Relaxed structures: amorphous SiO2/HfO2 with an oxide layer of 50% P and 50% Sr

Each slab has the added oxide between SiO2 below and HfO2 above. Learned potentials melted, quenched and relaxed it. DFT then relaxed only its middle, for up to 12 steps.

A slab (Hf24O110P4Si24Sr4), relaxed in r2SCAN:
166
Lattice="10.5 0 0 0 10.5 0 0 0 30" pbc="T T F"
O 3.506 0.895 5.274
O 6.03 0.002 5.402
O 0.724 1.404 5.425
O 8.492 1.073 5.503
O 3.828 8.836 5.714
Si 4.524 10.298 5.938
Si 2.151 1.126 6.157
Si 7.138 0.727 6.347
Si 9.848 1.529 6.282
O 7.426 4.479 6.331
O 1.508 7.546 6.275
O 4.62 3.964 6.387
O 1.972 4.996 6.484
O 9.909 5.659 6.565
O 9.697 3.078 6.689
Si 2.565 8.672 6.758
O 6.497 2.115 6.918
Si 0.924 6.165 6.949
O 1.912 10.171 6.879
Si 6.124 3.7 6.99
Si 8.919 4.444 7.037
O 2.488 2.455 7.053
Si 3.104 3.962 7.054
O 7.571 10.186 7.531
O 4.598 0.019 7.576
O 9.974 0.565 7.595
O 3.237 8.404 8.232
Si 8.942 10.105 8.413
O 6.092 4.233 8.533
O 3.309 4.565 8.519
O 0.801 6.593 8.518
O 9.435 8.549 8.648
O 8.658 4.427 8.655
Si 4.135 9.627 8.861
Si 10.454 7.573 9.481
Si 7.334 4.231 9.569
O 5.425 9.085 9.71
O 8.677 0.31 9.83
O 3.245 10.491 9.918
Si 3.461 4.862 10.076
O 7.347 2.822 10.347
O 0.907 8.6 10.309
O 4.399 6.15 10.441
O 9.717 6.706 10.637
O 1.99 5.225 10.685
O 7.229 5.395 10.686
O 4.088 3.716 11.015
Si 5.791 9.134 11.303
Si 8.508 0.033 11.4
Si 3.321 0.116 11.543
O 7.381 9.368 11.549
Si 0.69 9.135 11.822
Si 7.048 2.524 11.931
O 10.046 10.302 11.921
Si 4.633 6.419 12.028
O 4.81 10.213 11.989
O 3.018 1.571 12.103
O 5.36 7.833 12.123
O 5.53 2.232 12.212
O 2.112 9.751 12.247
O 8.045 1.288 12.278
Si 1.971 5.181 12.316
Si 7.27 5.286 12.316
Si 9.88 6.611 12.262
Si 3.964 2.896 12.486
O 7.668 3.789 12.748
O 0.448 5.499 12.745
O 2.347 3.732 12.837
O 5.738 5.513 12.821
O 3.178 6.255 12.798
O 0.071 7.989 12.769
O 8.403 6.317 12.862
Sr 0.749 1.85 13.39
O 4.273 3.074 14.094
O 10.2 3.253 14.822
O 0.141 0.198 15.175
O 2.515 0.989 15.182
O 2.125 9.034 15.39
P 1.571 10.375 15.751
Hf 3.986 2.317 15.857
Sr 3.217 7.076 16.119
P 9.916 3.749 16.206
O 0.414 5.05 16.404
O 8.528 4.215 16.452
O 5.298 0.891 16.712
O 5.781 3.22 16.713
O 7.782 1.493 16.874
O 2.77 3.365 16.871
Hf 9.62 0.543 17.125
O 1.296 0.093 17.251
P 6.36 1.874 17.278
O 10.463 2.734 17.272
Sr 7.022 5.91 17.273
O 8.813 9.325 17.312
O 1.317 7.062 17.512
P 0.163 6.087 17.605
O 9.298 6.66 17.554
O 4.973 7.598 17.565
Hf 1.778 3.396 18.686
O 6.274 2.017 18.814
O 0.388 5.18 18.879
O 9.862 0.19 19.105
O 6.39 4.744 19.223
Hf 5.224 8.605 19.239
Sr 1.353 8.979 19.171
O 6.73 10.003 19.242
O 3.263 2.132 19.335
O 3.294 4.725 19.255
Hf 8.509 8.958 19.3
O 3.594 9.765 19.281
O 7.15 7.424 19.463
Hf 4.914 3.433 19.704
O 0.689 2.474 20.009
O 9.851 7.737 20.074
O 4.851 7.156 20.592
O 1.759 7.213 20.692
Hf 3.462 0.617 20.771
Hf 6.812 0.853 20.831
Hf 6.703 5.938 20.758
Hf 10.097 1.153 20.893
O 8.362 2.077 20.91
Hf 3.204 5.976 20.894
Hf 10.473 6.037 20.862
O 5.114 2.018 21.095
O 8.582 5.257 21.221
O 8.49 9.974 21.243
O 1.556 10.446 21.218
O 5.019 4.695 21.346
O 5.113 9.975 21.341
O 1.545 4.75 21.371
O 3.302 0.734 22.965
O 6.806 0.735 22.967
O 10.307 0.736 22.961
O 3.293 5.985 22.957
O 6.798 5.984 22.953
O 10.308 5.984 22.957
O 6.802 8.708 23.149
O 3.305 3.458 23.158
O 6.809 3.459 23.155
O 10.308 3.458 23.16
O 3.301 8.709 23.158
O 10.301 8.71 23.152
Hf 1.556 4.575 23.445
Hf 5.055 4.574 23.439
Hf 8.559 4.573 23.442
Hf 1.551 9.826 23.446
Hf 5.053 9.826 23.449
Hf 8.553 9.826 23.445
Hf 3.307 1.989 24.549
Hf 6.808 1.991 24.549
Hf 10.307 1.987 24.549
Hf 3.299 7.236 24.543
Hf 6.8 7.239 24.538
Hf 10.301 7.24 24.542
O 1.554 0.695 24.921
O 5.056 0.696 24.922
O 8.56 0.696 24.919
O 1.552 5.946 24.919
O 5.048 5.945 24.908
O 8.552 5.948 24.909
O 1.558 3.138 24.976
O 5.059 3.138 24.968
O 8.557 3.139 24.975
O 1.548 8.389 24.972
O 5.053 8.386 24.971
O 8.549 8.388 24.969

A slab (Hf24O110P4Si24Sr4), relaxed in r2SCAN:
166
Lattice="10.5 0 0 0 10.5 0 0 0 30" pbc="T T F"
O 4.682 3.587 5.414
O 3.889 1.062 5.498
O 7.399 4.626 5.526
O 5.248 6.187 5.491
O 4.439 8.883 5.588
O 0.279 1.008 5.931
O 2.062 2.992 5.851
Si 5.783 4.693 5.909
Si 3.622 2.554 6.137
O 9.86 3.636 6.102
O 8.658 9.953 6.187
O 9.553 6.292 6.26
Si 5.192 7.603 6.286
Si 4.602 10.347 6.295
Si 0.587 2.57 6.423
Si 8.778 4.847 6.426
O 6.201 0.14 6.463
O 6.732 8.081 6.563
O 0.325 8.695 6.697
Si 10.162 10.208 6.728
Si 7.301 9.563 6.965
Si 10.303 7.266 7.351
O 5.727 4.439 7.502
O 4.367 7.405 7.656
O 3.867 2.398 7.757
O 4.069 10.345 7.84
O 0.714 2.523 8.038
O 8.222 4.952 7.973
O 1.017 6.368 7.967
O 10.142 0.188 8.282
O 9.318 7.638 8.596
O 7.586 9.566 8.568
Si 6.739 4.906 8.659
Si 4.22 1.172 8.783
O 8.96 2.433 8.879
Si 10.347 1.604 9.049
O 5.816 1.146 9.104
Si 4.479 6.776 9.13
O 5.961 6.14 9.342
O 3.102 5.944 9.463
Si 1.475 6.042 9.518
Si 6.96 0.157 9.693
O 6.872 3.767 9.823
O 3.431 0.996 10.161
Si 8.107 2.797 10.19
Si 9.715 7.877 10.178
O 4.429 7.993 10.196
O 0.899 4.673 10.276
O 0.7 7.207 10.363
O 0.361 1.381 10.538
O 7.757 1.257 10.642
O 9.874 9.421 10.624
O 6.466 9.621 10.787
O 8.529 7.295 11.13
O 9.088 3.612 11.187
Si 5.297 8.68 11.346
Si 0.297 10.48 11.403
O 1.812 9.964 11.526
Si 3.186 0.31 11.642
Si 10.488 4.317 11.571
O 4.338 9.73 12.117
O 6.109 7.657 12.284
Si 7.731 7.641 12.521
O 10.208 5.598 12.586
O 10.203 0.329 12.844
O 3.249 1.397 12.78
O 0.547 3.446 12.915
O 3.527 5.183 13.038
O 8.223 9.073 13.121
O 5.941 4.237 13.341
Si 8.823 0.015 13.69
O 7.815 1.244 13.663
O 7.934 6.577 13.711
Sr 5.519 1.411 13.783
P 4.54 4.63 13.932
Si 10.419 4.657 13.909
Sr 1.962 2.203 14.536
O 4.088 3.322 14.721
O 9.115 4.219 14.738
Hf 7.204 5.047 14.846
O 0.858 7.565 14.948
O 1.14 5.048 14.963
O 4.998 5.442 15.224
O 9.227 10.257 15.213
Sr 8.952 8.03 15.654
P 1.147 6.409 15.827
O 5.913 0.4 16.053
O 6.586 3.43 16.082
Sr 8.398 1.769 16.16
O 0.655 1.51 16.358
O 7.266 6.266 16.357
Hf 4.778 3.764 16.729
O 2.409 6.454 16.69
O 10.41 6.212 16.76
O 3.424 2.246 16.895
O 6.242 8.609 17.142
P 6.13 10.122 17.32
P 0.658 1.102 17.794
O 7.408 0.11 18.026
O 9.705 0.974 18.205
Hf 7.023 6.902 18.22
O 1.5 10.337 18.17
O 4.525 5.318 18.25
O 4.91 10.379 18.344
O 8.74 7.787 18.39
O 5.119 2.83 18.64
O 8.296 5.224 18.632
Hf 3.543 1.549 18.734
O 1.427 2.147 18.669
O 1.313 4.997 18.708
Hf 10.061 6.28 18.758
Hf 2.81 6.434 18.773
O 0.953 7.588 19.349
O 3.29 8.223 19.545
O 7.485 2.35 19.652
O 5.949 7.614 19.746
Hf 8.388 0.653 19.81
Hf 4.771 4.212 20.086
Hf 1.47 9.381 20.067
Hf 1.184 3.624 20.19
Hf 8.364 3.968 20.208
Hf 5.005 9.215 20.172
O 9.972 2.668 20.34
O 3.16 2.874 20.252
O 3.164 0.075 20.492
O 6.562 4.963 20.625
O 10.118 5.247 20.598
O 3.194 5.463 20.56
O 10.224 10.342 20.565
O 6.633 10.426 20.625
O 1.39 9.266 22.248
O 8.386 9.268 22.249
O 1.381 4.016 22.252
O 4.879 4.016 22.251
O 8.375 4.018 22.254
O 4.891 9.266 22.253
O 1.383 1.295 22.442
O 4.884 1.294 22.449
O 8.383 1.298 22.445
O 1.384 6.545 22.446
O 4.886 6.545 22.448
O 8.385 6.545 22.447
Hf 3.133 0.181 22.732
Hf 6.634 0.181 22.735
Hf 10.133 0.183 22.728
Hf 3.134 5.432 22.733
Hf 6.633 5.431 22.736
Hf 10.133 5.432 22.735
Hf 1.38 2.767 23.835
Hf 4.88 2.769 23.837
Hf 8.38 2.768 23.839
Hf 1.387 8.019 23.834
Hf 4.888 8.019 23.838
Hf 8.387 8.019 23.835
O 3.129 4.066 24.209
O 6.624 4.063 24.212
O 10.126 4.063 24.208
O 3.138 9.317 24.209
O 6.639 9.315 24.211
O 10.136 9.315 24.201
O 3.128 1.624 24.258
O 6.632 1.621 24.263
O 10.133 1.62 24.259
O 3.136 6.875 24.258
O 6.638 6.871 24.263
O 10.137 6.873 24.262

A slab (Hf24O110P4Si24Sr4), relaxed in r2SCAN:
166
Lattice="10.5 0 0 0 10.5 0 0 0 30" pbc="T T F"
O 6.951 3.549 5.341
O 6.337 0.711 5.41
O 4.456 2.57 5.711
O 8.089 6.135 5.666
O 9.718 8.455 5.723
Si 6.037 2.273 5.852
O 7.079 8.586 5.893
O 1.895 8.942 5.875
O 0.237 0.528 6.018
O 2.039 2.406 6.348
Si 7.242 4.876 6.313
Si 8.378 7.651 6.258
Si 0.393 9.435 6.316
Si 6.135 9.835 6.332
O 3.613 6.975 6.402
O 4.548 9.423 6.382
O 5.799 5.492 6.707
Si 3.227 8.515 6.73
O 9.952 2.892 6.839
Si 0.662 1.818 6.924
Si 3.451 2.865 6.967
O 3.433 4.455 7.249
Si 4.321 5.8 7.273
O 6.229 2.314 7.45
O 8.01 4.345 7.657
O 8.595 7.397 7.846
O 6.647 10.227 7.829
O 0.296 9.447 7.93
Si 8.977 3.139 8.121
O 2.76 8.645 8.304
O 3.767 2.085 8.384
Si 6.831 1.205 8.45
O 0.946 1.65 8.534
O 8.358 1.677 8.552
O 4.397 6.359 8.769
Si 1.286 8.733 8.991
O 0.512 7.299 9.168
Si 9.365 7.338 9.294
O 9.806 3.585 9.415
O 6.071 1.746 9.783
Si 0.354 2.428 9.816
Si 4.425 1.551 9.89
O 8.974 8.713 10.047
Si 5.009 5.827 10.126
O 5.928 4.615 10.174
O 8.909 6.116 10.288
O 1.281 9.581 10.368
O 4.562 0.022 10.489
O 1.544 3.166 10.562
O 10.17 1.295 10.714
O 3.813 2.444 11.151
O 4.413 6.71 11.284
Si 0.543 0.099 11.418
O 7.127 9.563 11.542
Si 8.635 8.987 11.623
Si 2.295 2.442 11.806
Si 8.957 6.035 11.939
Si 5.625 10.267 11.854
Sr 6.577 3.154 12.05
O 1.767 0.945 12.101
O 2.338 5.622 12.196
O 9.851 9.892 12.242
O 10.394 5.173 12.284
O 8.89 7.581 12.42
O 5.894 1.083 12.649
O 7.747 5.307 12.683
Si 3.826 6.109 12.71
O 4.835 9.117 12.653
O 1.737 3.421 13.021
P 1.232 4.922 13.059
O 4.886 4.971 13.128
O 3.621 7.229 13.823
Si 4.762 8.387 14.082
O 1.199 5.406 14.444
Hf 6.414 5.602 14.412
O 6.118 7.539 14.401
O 7.127 3.448 14.563
O 1.939 9.675 14.666
O 3.527 1.225 14.808
O 4.404 9.41 15.271
P 3.055 10.377 15.311
O 9.569 3.53 15.553
P 8.118 3.794 15.721
O 7.944 5.388 15.826
O 5.16 5.042 15.877
Sr 5.27 2 16.201
O 9.464 7.965 16.443
Sr 0.061 5.644 16.503
O 2.98 0.026 16.889
O 7.456 3.152 16.955
O 8.145 10.152 16.951
P 9.428 9.307 17.156
O 0.198 10.128 17.233
Si 4.467 5.036 17.326
O 3.659 3.629 17.551
O 3.497 6.291 17.616
Sr 7.655 6.836 18.166
O 5.727 5.066 18.452
O 9.018 4.809 18.565
Hf 1.951 10.279 18.576
O 6.244 1.585 18.749
O 9.04 8.869 18.673
O 1.005 1.687 18.759
O 1.032 8.35 18.79
O 6.313 8.752 18.802
O 8.815 1.547 18.877
O 1.331 5.066 18.852
Hf 7.825 3.23 19.031
Hf 2.357 3.134 19.137
Hf 7.56 10.375 19.079
Hf 2.418 6.977 19.195
O 3.39 1.229 19.417
O 3.417 8.895 19.377
Hf 5.043 1.734 20.344
Hf 10.252 5.078 20.282
O 9.198 6.791 20.32
Hf 5.137 8.458 20.327
Hf 10.218 1.514 20.377
O 3.926 3.56 20.362
Hf 5.235 5.142 20.446
O 3.922 6.635 20.448
Hf 10.202 8.514 20.389
O 9.156 3.334 20.617
O 6.472 3.383 20.718
O 1.059 10.311 20.677
O 8.926 10.275 20.663
O 1.183 3.273 20.83
O 6.405 6.802 20.808
O 6.057 10.378 20.776
O 1.179 6.816 20.865
O 5.227 1.577 22.484
O 10.479 1.577 22.477
O 5.228 5.076 22.485
O 10.479 5.077 22.479
O 5.229 8.576 22.484
O 10.479 8.576 22.48
O 2.506 1.572 22.679
O 7.754 1.572 22.68
O 2.506 5.072 22.678
O 7.755 5.073 22.679
O 2.507 8.572 22.676
O 7.757 8.571 22.68
Hf 1.394 3.322 22.962
Hf 6.642 3.322 22.968
Hf 1.393 6.822 22.962
Hf 6.643 6.822 22.968
Hf 1.394 10.322 22.963
Hf 6.643 10.321 22.969
Hf 3.979 1.571 24.069
Hf 9.231 1.571 24.063
Hf 3.978 5.071 24.068
Hf 9.23 5.072 24.064
Hf 3.978 8.57 24.067
Hf 9.231 8.57 24.066
O 0.026 3.323 24.434
O 5.275 3.324 24.442
O 0.027 6.824 24.436
O 5.274 6.825 24.442
O 0.026 10.325 24.436
O 5.274 10.324 24.441
O 2.833 3.323 24.49
O 8.086 3.322 24.49
O 2.833 6.821 24.489
O 8.085 6.821 24.493
O 2.834 10.321 24.491
O 8.086 10.321 24.491

A slab (Hf24O110P4Si24Sr4), relaxed in r2SCAN:
166
Lattice="10.5 0 0 0 10.5 0 0 0 30" pbc="T T F"
O 7.549 8.555 5.275
O 10.416 8.448 5.411
O 9.002 6.321 5.456
O 5.518 10.246 5.619
O 6.22 2.295 5.806
Si 8.935 7.883 5.816
O 3.552 1.296 5.916
O 8.865 1.651 5.999
O 2.268 9.375 6.028
O 0.997 1.225 6.145
O 2.024 6.709 6.068
O 0.493 4.634 6.214
Si 5.123 1.172 6.296
O 8.237 4.099 6.266
Si 1.264 8.144 6.315
Si 6.49 9.203 6.354
Si 7.66 2.62 6.518
Si 9.44 5.14 6.484
Si 2.34 0.419 6.55
Si 1.809 5.321 6.935
Si 10.136 1.412 6.969
O 3.163 4.462 7.237
O 5.609 8.139 7.209
O 8.773 8.165 7.424
O 7.305 10.165 7.402
O 9.89 0.076 7.848
O 5.156 1.197 7.934
O 0.75 8.021 7.864
O 10.246 2.674 7.998
O 9.471 5.821 7.962
O 7.465 2.416 8.122
Si 8.641 9.618 8.126
O 2.434 0.303 8.16
O 1.423 5.681 8.488
O 5.323 3.706 8.634
Si 4.047 4.688 8.629
O 4.529 6.225 8.64
Si 0.167 6.698 8.66
Si 5.025 7.752 8.685
Si 6.013 2.256 8.831
O 3.753 8.69 9.101
Si 2.842 9.989 9.489
Si 10.299 2.816 9.599
O 6.263 7.829 9.744
O 8.42 9.442 9.694
O 3.279 4.309 10.01
O 1.33 2.515 10.081
O 10.298 7.15 10.127
O 9.95 4.276 10.24
O 9.277 1.785 10.32
O 1.475 9.686 10.334
O 6.204 1.788 10.36
O 3.74 0.434 10.454
Si 7.332 8.669 10.615
Si 2.328 3.447 10.975
O 6.487 9.781 11.395
Si 9.813 7.367 11.649
O 8.248 7.828 11.649
Si 6.374 0.861 11.678
Si 10.305 4.454 11.845
Si 9.279 1.656 11.949
O 1.437 4.42 11.933
Si 1.011 9.885 11.897
Si 3.541 0.905 12.003
O 3.124 2.474 11.986
O 10.344 0.473 12.228
O 0.333 8.449 12.317
O 9.796 5.899 12.351
O 7.76 1.272 12.455
O 9.656 3.131 12.55
O 5.054 0.927 12.636
O 2.402 10.404 12.623
O 1.238 1.991 14.456
O 0.462 5.316 14.79
Sr 2.584 3.998 15.048
Sr 6.985 0.07 15.335
O 9.976 7.633 15.274
P 9.909 6.151 15.389
O 4.882 3.926 15.453
O 9.714 0.866 15.681
P 0.653 1.455 15.717
O 4.887 0.902 15.976
O 6.018 8.196 16.003
O 8.753 5.558 16.089
O 1.565 0.326 16.338
O 3.524 8.71 16.404
O 7.221 2.366 16.54
O 0.463 2.621 16.776
Hf 5.248 2.814 16.891
P 4.869 8.206 16.97
O 2.598 5.187 17.073
Sr 10.243 9.239 17.112
Hf 3.554 0.223 17.208
O 3.118 2.342 17.266
O 7.989 10.273 17.481
Hf 8.832 2.046 17.593
O 4.804 6.994 17.917
Sr 7.123 5.718 17.974
O 5.064 9.363 18.07
O 1.267 6.915 18.314
P 2.041 5.584 18.383
O 8.98 3.802 18.539
O 5.413 4.107 18.514
O 10.487 0.971 18.622
Hf 1.642 2.319 18.645
O 5.242 1.157 18.693
O 1.041 4.443 18.876
O 2.636 0.556 19.087
Hf 6.829 10.282 19.091
O 9.788 8.169 19.234
O 6.85 8.08 19.345
O 7.999 1.501 19.405
O 3.053 5.695 19.557
O 2.954 8.478 19.878
Hf 4.791 7.868 19.964
O 3.012 2.88 20.099
Hf 4.512 4.327 20.244
Hf 9.818 4.517 20.202
O 8.298 5.822 20.235
Hf 1.132 7.92 20.171
Hf 9.591 0.742 20.423
Hf 4.156 1.13 20.367
Hf 8.416 7.796 20.555
O 5.316 9.788 20.738
O 8.118 9.844 20.694
O 0.052 2.624 20.765
O 5.409 6.134 20.817
O 5.449 2.637 20.924
O 0.428 6.177 20.894
O 0.454 9.716 20.906
O 4.274 0.918 22.486
O 9.525 0.917 22.478
O 4.269 4.422 22.488
O 9.521 4.425 22.479
O 4.27 7.919 22.488
O 9.522 7.917 22.478
O 1.551 0.914 22.677
O 6.799 0.916 22.679
O 1.549 4.413 22.68
O 6.796 4.417 22.683
O 1.549 7.913 22.682
O 6.798 7.916 22.684
Hf 0.439 2.663 22.962
Hf 5.686 2.666 22.972
Hf 0.435 6.164 22.965
Hf 5.684 6.167 22.974
Hf 0.439 9.662 22.963
Hf 5.687 9.667 22.972
Hf 3.021 0.912 24.07
Hf 8.275 0.915 24.064
Hf 3.02 4.412 24.073
Hf 8.274 4.417 24.066
Hf 3.021 7.912 24.073
Hf 8.275 7.915 24.067
O 4.317 2.666 24.444
O 9.569 2.668 24.432
O 4.314 6.167 24.447
O 9.567 6.169 24.439
O 4.317 9.665 24.443
O 9.569 9.665 24.434
O 1.875 2.661 24.494
O 7.129 2.665 24.493
O 1.874 6.161 24.495
O 7.127 6.166 24.497
O 1.875 9.665 24.494
O 7.128 9.668 24.494

A slab (Hf24O110P4Si24Sr4), relaxed in r2SCAN:
166
Lattice="10.5 0 0 0 10.5 0 0 0 30" pbc="T T F"
O 5.884 4.93 5.31
O 6.747 2.186 5.396
O 7.482 9.965 5.462
O 4.007 6.961 5.595
O 6.456 7.503 5.608
O 4.28 2.982 5.759
O 2.08 8.963 5.803
O 2.395 1.121 5.878
O 1.597 6.34 5.932
Si 5.82 3.424 5.966
O 1.711 3.65 5.962
Si 5.43 6.338 6.038
Si 7.099 0.85 6.263
Si 2.645 7.499 6.284
O 8.898 7.745 6.321
Si 7.484 8.54 6.274
Si 2.865 2.581 6.399
O 9.919 5.189 6.382
Si 1.023 4.974 6.573
Si 1.762 10.338 6.633
O 0.201 0.15 6.962
O 5.765 0.5 7.162
Si 9.241 6.435 7.211
O 8.332 1.097 7.283
O 6.34 3.605 7.507
O 5.428 6.012 7.653
O 7.07 8.876 7.822
O 7.943 5.783 7.902
O 2.886 7.628 7.889
O 3.097 2.569 7.998
Si 9.657 0.679 8.093
O 2.472 10.2 8.077
O 1.308 4.886 8.175
Si 6.574 5.019 8.29
O 10.321 6.966 8.332
Si 6.027 9.979 8.413
Si 3.154 8.936 8.81
O 10.076 2.051 8.887
O 4.735 9.194 8.941
Si 0.393 5.699 9.231
O 9.663 10.099 9.283
Si 3.43 2.824 9.523
O 6.75 0.227 9.668
O 9.688 4.618 9.715
O 4.988 2.374 9.889
O 6.419 4.797 9.863
Si 9.588 3.022 10.069
O 3.753 4.35 10.126
O 2.449 8.582 10.225
O 2.303 2.087 10.367
O 1.241 6.207 10.441
O 8.125 2.421 10.541
Si 5.278 3.87 10.521
Si 7.447 0.942 10.925
Si 10.034 9.983 10.88
O 0.136 8.547 11.145
Si 1.531 7.583 11.293
O 0.04 2.99 11.42
O 0.641 0.499 11.517
Si 1.307 1.948 11.616
O 8.593 10.469 11.55
O 6.279 1.27 12.061
O 5.79 3.749 12.054
O 2.905 7.201 12.22
O 0.529 6.858 12.742
O 2.09 2.288 12.97
P 6.037 2.518 13.004
Sr 9.248 4.872 13.005
O 3.326 4.64 13.238
O 7.282 6.095 13.475
Si 3.344 6.274 13.458
O 4.651 2.321 13.693
O 4.877 6.735 13.847
O 7.22 2.716 13.856
Si 3.147 3.151 13.902
Si 0.738 6.804 14.329
P 6.19 6.16 14.49
O 2.358 6.594 14.719
O 0.03 5.468 14.832
O 5.811 4.757 15.05
O 0.291 8.213 15.081
O 2.645 3.093 15.394
O 6.557 7.02 15.713
O 2.09 9.285 16.488
P 0.762 8.557 16.57
Sr 1.706 1.133 16.798
O 7.828 3.092 16.825
Sr 1.529 4.953 16.755
Sr 6.768 0.772 16.985
Hf 6.017 4.22 16.968
O 10.313 2.616 17.113
O 9.518 4.971 17.202
O 10.229 9.568 17.155
O 4.979 2.611 17.341
O 0.714 7.257 17.345
P 9.166 3.505 17.522
O 4.744 5.737 17.484
O 5.512 9.124 17.572
Hf 6.404 7.297 17.751
O 8.285 7.647 18.316
O 7.081 5.311 18.374
O 8.158 0.155 18.715
O 3.147 0.631 18.856
O 3.03 3.899 18.951
O 2.927 7.482 19.015
O 8.908 3.588 19.051
Hf 9.257 5.895 19.11
Hf 9.421 9.158 19.149
Hf 4.264 9.175 19.169
Hf 4.46 2.324 19.344
O 6.455 2.196 19.402
Hf 4.187 5.783 19.449
O 0.636 5.167 19.518
O 5.421 7.418 19.559
O 0.795 9.596 19.841
O 5.369 0.023 20.105
O 10.184 7.426 20.071
O 0.769 2.138 20.171
O 5.27 4.244 20.201
Hf 7.271 0.533 20.51
Hf 1.89 0.589 20.549
Hf 1.682 3.861 20.497
Hf 7.276 3.852 20.456
Hf 1.623 7.604 20.511
O 8.374 5.489 20.874
O 3.243 2.229 21.031
O 2.829 5.771 21.005
O 3.024 9.196 20.984
O 8.469 9.45 20.952
O 8.241 2.206 21.129
O 1.84 0.485 22.658
O 7.091 0.482 22.66
O 1.836 3.972 22.669
O 7.087 3.972 22.662
O 1.838 7.471 22.658
O 7.089 7.472 22.656
O 4.364 0.475 22.849
O 4.36 7.469 22.847
O 9.614 0.478 22.857
O 4.361 3.971 22.863
O 9.612 3.975 22.866
O 9.611 7.476 22.854
Hf 3.244 2.222 23.148
Hf 3.244 5.719 23.148
Hf 8.496 5.724 23.145
Hf 3.248 9.223 23.135
Hf 8.499 9.227 23.144
Hf 8.496 2.226 23.15
Hf 0.584 0.476 24.243
Hf 5.83 0.472 24.24
Hf 5.832 3.97 24.245
Hf 0.58 7.475 24.241
Hf 5.829 7.469 24.235
Hf 0.58 3.974 24.252
O 1.872 2.222 24.622
O 7.12 2.224 24.619
O 1.871 5.727 24.619
O 7.12 5.723 24.612
O 1.872 9.227 24.603
O 7.12 9.223 24.607
O 4.681 2.218 24.674
O 9.932 2.225 24.679
O 4.682 5.725 24.671
O 9.93 5.73 24.673
O 4.681 9.22 24.661
O 9.933 9.226 24.672
